Relaxed structures from a DFT study of interstitial C at the asymmetric 48.9° grain boundary (1 -4 0)/(-10 -2 7) (Σ51) in bcc Mo

They can include metastable forms and reference structures, such as a clean host or a free molecule. Learned potentials proposed many of the starting structures, and made any amorphous part.

The clean boundary (Mo255), relaxed in r2SCAN:
255
Lattice="9.4523 0 0 0 12.991 0 -4.1453 -1.8946 32.9829" pbc="T T T"
Mo 0.786 4.011 0.195
Mo 3.939 4.013 0.182
Mo 7.09 4.013 0.19
Mo 2.361 12.036 0.575
Mo 5.512 12.034 0.578
Mo 8.663 12.036 0.569
Mo 0.789 7.071 0.942
Mo 3.941 7.07 0.952
Mo 7.092 7.064 0.971
Mo 2.362 2.103 1.332
Mo 5.514 2.1 1.343
Mo 8.663 2.097 1.352
Mo 0.784 10.128 1.704
Mo 3.933 10.128 1.709
Mo 7.083 10.121 1.728
Mo 2.367 5.165 2.079
Mo 5.519 5.157 2.111
Mo 8.666 5.154 2.124
Mo 0.779 0.187 2.494
Mo 3.935 0.186 2.484
Mo 7.086 0.19 2.488
Mo 2.367 8.222 2.868
Mo 5.518 8.207 2.889
Mo 8.666 8.215 2.86
Mo 3.941 3.252 3.23
Mo 7.091 3.253 3.247
Mo 0.78 3.245 3.254
Mo 2.354 11.281 3.643
Mo 5.503 11.272 3.642
Mo 8.655 11.282 3.612
Mo 0.783 6.314 3.984
Mo 3.958 6.305 4.009
Mo 7.095 6.297 4.061
Mo 2.341 1.34 4.376
Mo 5.513 1.332 4.381
Mo 8.661 1.318 4.424
Mo 0.786 9.381 4.716
Mo 3.927 9.376 4.749
Mo 7.063 9.35 4.773
Mo 2.374 4.411 5.051
Mo 5.525 4.419 5.172
Mo 8.653 4.404 5.201
Mo 7.062 12.437 5.548
Mo 0.777 12.434 5.567
Mo 3.939 12.417 5.552
Mo 2.412 7.456 5.884
Mo 8.652 7.457 5.912
Mo 5.561 7.407 5.999
Mo 3.975 2.46 6.209
Mo 7.081 2.463 6.223
Mo 0.684 2.482 6.327
Mo 8.592 10.51 6.54
Mo 5.382 10.487 6.686
Mo 2.32 10.639 6.776
Mo 0.853 5.644 6.952
Mo 3.978 5.608 7.101
Mo 7.177 5.516 7.269
Mo 2.485 0.628 7.389
Mo 5.501 0.634 7.527
Mo -0.72 0.455 7.61
Mo 0.874 8.622 7.605
Mo 3.928 8.576 7.729
Mo 2.409 3.617 7.816
Mo 7.031 8.618 7.878
Mo 5.399 3.59 8.116
Mo 6.784 11.566 8.426
Mo 7.863 2.716 8.707
Mo -0.532 7.151 8.984
Mo -0.389 10.454 9.081
Mo 0.276 4.656 9.239
Mo 0.964 2.046 9.353
Mo 1.539 12.384 9.393
Mo 2.573 7.039 9.451
Mo 2.186 9.798 9.615
Mo 3.711 1.749 9.723
Mo 4.175 12.132 9.717
Mo 3.212 4.493 9.945
Mo 5.305 6.751 9.925
Mo 4.862 9.445 9.985
Mo 6.32 1.319 10.357
Mo 5.84 4.071 10.518
Mo 7.401 9.026 10.728
Mo 6.902 11.694 10.85
Mo 7.787 6.229 10.975
Mo -0.533 0.918 11.134
Mo -1.054 3.585 11.138
Mo 0.536 8.571 11.367
Mo 0.079 11.297 11.413
Mo 1.04 5.943 11.516
Mo 1.604 3.236 11.703
Mo 2.161 0.586 11.765
Mo 2.712 10.908 11.893
Mo 3.208 8.198 11.958
Mo 3.703 5.606 12.15
Mo 4.742 0.221 12.342
Mo 4.241 2.846 12.292
Mo 5.27 10.511 12.507
Mo 5.784 7.853 12.592
Mo 6.306 5.18 12.839
Mo 6.836 2.459 12.95
Mo 7.371 -0.164 13.096
Mo -1.536 10.098 13.218
Mo -1.029 7.464 13.3
Mo -0.498 4.767 13.471
Mo 0.037 2.086 13.582
Mo 0.569 -0.568 13.716
Mo 1.103 9.722 13.813
Mo 1.598 7.074 13.928
Mo 2.13 4.402 14.071
Mo 2.66 1.721 14.202
Mo 3.19 12.04 14.31
Mo 3.704 9.363 14.428
Mo 4.221 6.706 14.566
Mo 4.745 4.024 14.706
Mo 5.269 1.342 14.841
Mo 5.798 11.663 14.946
Mo 6.318 8.986 15.07
Mo 6.851 6.32 15.208
Mo 7.379 3.631 15.36
Mo -1.542 0.961 15.49
Mo -1.017 11.271 15.601
Mo -0.489 8.6 15.733
Mo 0.031 5.931 15.853
Mo 0.556 3.255 16.003
Mo 1.088 0.58 16.121
Mo 1.605 10.897 16.239
Mo 2.131 8.221 16.36
Mo 2.654 5.548 16.491
Mo 3.176 2.875 16.623
Mo 3.702 0.199 16.744
Mo 4.219 10.516 16.862
Mo 4.751 7.842 16.98
Mo 5.276 5.165 17.13
Mo 5.796 2.497 17.25
Mo 6.324 -0.175 17.382
Mo 6.849 10.136 17.493
Mo -2.072 7.466 17.623
Mo -1.544 4.777 17.775
Mo -1.011 2.11 17.913
Mo -0.491 -0.567 18.037
Mo 0.038 9.754 18.142
Mo 0.562 7.073 18.277
Mo 1.086 4.391 18.417
Mo 1.603 1.733 18.555
Mo 2.117 -0.943 18.673
Mo 2.647 9.376 18.781
Mo 3.177 6.695 18.912
Mo 3.709 4.022 19.055
Mo 4.204 1.375 19.17
Mo 4.738 11.664 19.267
Mo 5.27 9.01 19.401
Mo 5.805 6.329 19.512
Mo 6.336 3.632 19.683
Mo 6.843 0.998 19.765
Mo -2.064 11.26 19.887
Mo -1.529 8.637 20.033
Mo -0.999 5.917 20.144
Mo -0.477 3.243 20.391
Mo 0.037 0.586 20.476
Mo 0.565 10.875 20.641
Mo 1.066 8.25 20.691
Mo 1.604 5.491 20.833
Mo 2.099 2.898 21.025
Mo 2.595 0.189 21.09
Mo 3.146 10.51 21.218
Mo 3.703 7.86 21.28
Mo 4.267 5.153 21.467
Mo 5.228 -0.2 21.57
Mo 4.771 2.525 21.616
Mo 6.361 7.511 21.845
Mo 5.84 10.179 21.849
Mo -2.48 4.868 22.008
Mo -1.595 -0.598 22.132
Mo -2.094 2.07 22.255
Mo -0.533 7.025 22.465
Mo -1.013 9.778 22.626
Mo 0.445 1.651 22.998
Mo 2.095 6.604 23.038
Mo 0.002 4.346 23.058
Mo 1.132 -1.035 23.265
Mo 1.596 9.347 23.26
Mo 3.121 1.298 23.368
Mo 2.734 4.058 23.532
Mo 3.768 -1.288 23.59
Mo 4.343 9.05 23.63
Mo 5.031 6.44 23.744
Mo 5.696 0.642 23.902
Mo 5.839 3.945 23.999
Mo -2.556 8.38 24.276
Mo -1.477 -0.47 24.557
Mo -0.092 7.506 24.867
Mo -1.724 2.479 25.105
Mo 2.898 7.479 25.167
Mo 1.379 2.52 25.254
Mo 4.433 2.474 25.378
Mo 6.027 10.641 25.373
Mo -0.194 10.462 25.456
Mo 2.822 10.468 25.594
Mo -1.87 5.58 25.714
Mo 1.329 5.489 25.882
Mo 4.454 5.453 26.031
Mo 2.987 0.458 26.207
Mo -0.075 0.609 26.297
Mo -3.285 0.586 26.443
Mo 4.623 8.614 26.656
Mo -1.774 8.634 26.759
Mo 1.332 8.636 26.774
Mo -0.253 3.69 26.984
Mo -3.345 3.639 27.071
Mo 2.895 3.64 27.099
Mo -1.755 -1.34 27.435
Mo 1.368 -1.321 27.431
Mo 4.53 -1.337 27.416
Mo -3.346 6.693 27.782
Mo -0.218 6.678 27.811
Mo 2.933 6.685 27.932
Mo -1.756 1.746 28.209
Mo 1.38 1.721 28.234
Mo 4.521 1.715 28.267
Mo -3.354 9.779 28.559
Mo -0.206 9.765 28.602
Mo 2.966 9.756 28.607
Mo -1.788 4.799 28.921
Mo 1.349 4.791 28.974
Mo 4.524 4.782 28.999
Mo -0.196 -0.175 29.341
Mo 2.953 -0.185 29.34
Mo -3.348 -0.186 29.371
Mo -1.784 7.843 29.736
Mo 4.527 7.852 29.729
Mo 1.366 7.844 29.753
Mo -3.359 2.881 30.123
Mo -0.211 2.889 30.094
Mo 2.94 2.875 30.115
Mo -1.779 10.907 30.495
Mo 1.372 10.91 30.499
Mo 4.528 10.91 30.489
Mo -3.359 5.943 30.859
Mo -0.212 5.94 30.872
Mo 2.94 5.931 30.904
Mo -1.776 0.975 31.254
Mo 1.374 0.969 31.274
Mo 4.523 0.968 31.279
Mo -3.356 8.999 31.631
Mo -0.207 8.996 31.64
Mo 2.945 8.994 31.651
Mo -1.785 4.033 32.012
Mo 1.367 4.027 32.031
Mo 4.518 4.025 32.041
Mo -3.356 -0.939 32.414
Mo -0.205 -0.938 32.405
Mo 2.946 -0.939 32.408
Mo -1.783 7.083 32.793
Mo 1.368 7.083 32.801
Mo 4.521 7.086 32.788
